Relaxed structures: Fm-3m SrS(100) on F-43m SiGe(110)

6 cells of SrS(100) on 5 of SiGe(110), with [01-3] along [1-11]; the film is strained by +2.6% and −3.2% in the plane and +0.4% along its normal. The learned potential PET-MAD placed the film on the substrate, for up to three pairs of terminations. DFT then relaxed up to 6 Å on each side of the interface, with the rest of the substrate held and the rest of the film rigid, and the same atoms of each slab alone.

The strained slab of Fm-3m SrS(100) alone (36 S and 36 Sr atoms), relaxed in r2SCAN+rVV10:
72
Lattice="-7.8213 5.5305 0 -3.9106 -11.061 0 0 0 28.8" pbc="T T F"
S -5.734 -8.402 6.873
Sr -8.666 -7.481 6.921
Sr -4.755 -5.637 6.921
S -7.688 -4.715 6.872
Sr -10.621 -3.794 6.92
S -3.778 -2.871 6.872
Sr -6.71 -1.951 6.921
S -9.644 -1.028 6.872
Sr -2.799 -0.107 6.92
S -5.734 0.815 6.872
Sr -8.666 1.737 6.921
S -7.689 4.503 6.872
Sr -5.736 -8.401 9.864
S -8.67 -7.478 9.883
S -4.759 -5.635 9.883
Sr -7.691 -4.714 9.865
S -10.625 -3.791 9.883
Sr -3.78 -2.871 9.865
S -6.715 -1.947 9.883
Sr -9.646 -1.027 9.865
S -2.804 -0.104 9.883
Sr -5.735 0.817 9.865
S -8.67 1.74 9.883
Sr -7.691 4.504 9.865
S -5.738 -8.4 12.891
Sr -8.671 -7.478 12.891
Sr -4.761 -5.634 12.891
S -7.694 -4.713 12.891
Sr -10.627 -3.791 12.891
S -3.783 -2.869 12.891
Sr -6.716 -1.947 12.891
S -9.649 -1.026 12.891
Sr -2.805 -0.104 12.891
S -5.738 0.818 12.891
Sr -8.671 1.74 12.891
S -7.694 4.505 12.891
Sr -5.738 -8.4 15.914
S -8.671 -7.478 15.914
S -4.761 -5.634 15.914
Sr -7.694 -4.713 15.914
S -10.627 -3.791 15.914
Sr -3.783 -2.869 15.914
S -6.716 -1.947 15.914
Sr -9.649 -1.026 15.914
S -2.805 -0.104 15.914
Sr -5.738 0.818 15.914
S -8.671 1.74 15.914
Sr -7.694 4.505 15.914
S -5.735 -8.396 18.921
Sr -8.664 -7.478 18.938
Sr -4.754 -5.634 18.938
S -7.691 -4.709 18.921
Sr -10.62 -3.791 18.938
S -3.78 -2.865 18.921
Sr -6.709 -1.947 18.938
S -9.646 -1.022 18.921
Sr -2.798 -0.104 18.938
S -5.735 0.822 18.921
Sr -8.664 1.74 18.938
S -7.69 4.509 18.921
Sr -5.733 -8.401 21.882
S -8.666 -7.478 21.928
S -4.755 -5.635 21.928
Sr -7.689 -4.714 21.882
S -10.621 -3.791 21.928
Sr -3.778 -2.87 21.882
S -6.711 -1.948 21.928
Sr -9.644 -1.027 21.882
S -2.8 -0.104 21.928
Sr -5.733 0.817 21.882
S -8.666 1.739 21.928
Sr -7.689 4.503 21.882
